Relaxed structures from a DFT study of an adlayer of atomic Zr on Si-terminated ZrSi2(021) (axes c < a < b)

They can include metastable forms and reference structures, such as a clean host or a free molecule. Learned potentials proposed many of the starting structures, and made any amorphous part.

A slab (Si36Zr31), relaxed in rev-vdW-DF2 with the first 30 atoms held:
67
Lattice="9.9472 0 0 -3.7619 9.2084 0 0 0 25" pbc="T T F"
Si 2.498 0.55 6
Si 4.559 3.619 6
Si 6.621 6.689 6
Si 7.399 1.712 6.352
Si -0.487 4.781 6.352
Si 1.575 7.851 6.352
Zr 9.669 0.187 7.045
Zr 1.783 3.256 7.045
Zr 3.845 6.326 7.045
Zr 4.782 1.242 7.301
Zr 6.844 4.311 7.301
Zr -1.041 7.381 7.301
Si -0.833 2.787 7.994
Si 1.229 5.856 7.994
Si 3.291 8.926 7.994
Si 2.007 0.879 8.345
Si 4.068 3.949 8.345
Si 6.13 7.018 8.345
Si 5.917 2.707 9.291
Si -1.969 5.777 9.291
Si 0.093 8.846 9.291
Si 8.756 0.8 9.642
Si 0.871 3.869 9.642
Si 2.932 6.939 9.642
Zr 3.141 2.345 10.335
Zr 5.202 5.414 10.335
Zr -2.683 8.484 10.335
Zr 6.14 0.33 10.591
Zr 8.202 3.4 10.591
Zr 0.316 6.469 10.591
Si 0.524 1.919 11.343
Si 2.572 4.952 11.259
Si 4.627 8.004 11.327
Si 5.429 3.022 11.625
Si -2.428 6.133 11.638
Si -0.419 9.157 11.624
Si 1.431 7.974 12.593
Si 7.175 1.848 12.708
Si -0.658 4.872 12.66
Si 4.253 5.991 12.916
Si -3.595 9.124 12.896
Si 2.244 3.011 13.001
Zr 6.605 4.517 13.516
Zr 4.509 1.363 13.559
Zr -1.219 7.53 13.685
Zr 1.636 5.624 13.789
Zr -0.492 2.466 13.941
Zr 3.712 8.659 13.925
Si 6.104 6.979 14.227
Si 1.977 1.021 14.39
Si 1.174 8.278 14.986
Si 4.48 3.353 15.322
Si -0.696 4.981 15.258
Zr 4.165 6.012 15.746
Zr -3.633 9.018 15.726
Zr 1.751 3.347 15.969
Si 7.862 1.185 16.146
Zr 6.96 3.634 16.244
Zr 7.313 6.444 16.672
Zr -0.886 8.956 16.666
Zr 5.266 1.101 16.841
Zr 1.213 6.398 16.78
Zr 4.082 8.334 17.746
Zr 4.33 3.944 17.849
Zr -0.073 1.611 17.913
Zr -0.648 4.372 18.017
Zr 7.163 2.08 18.711
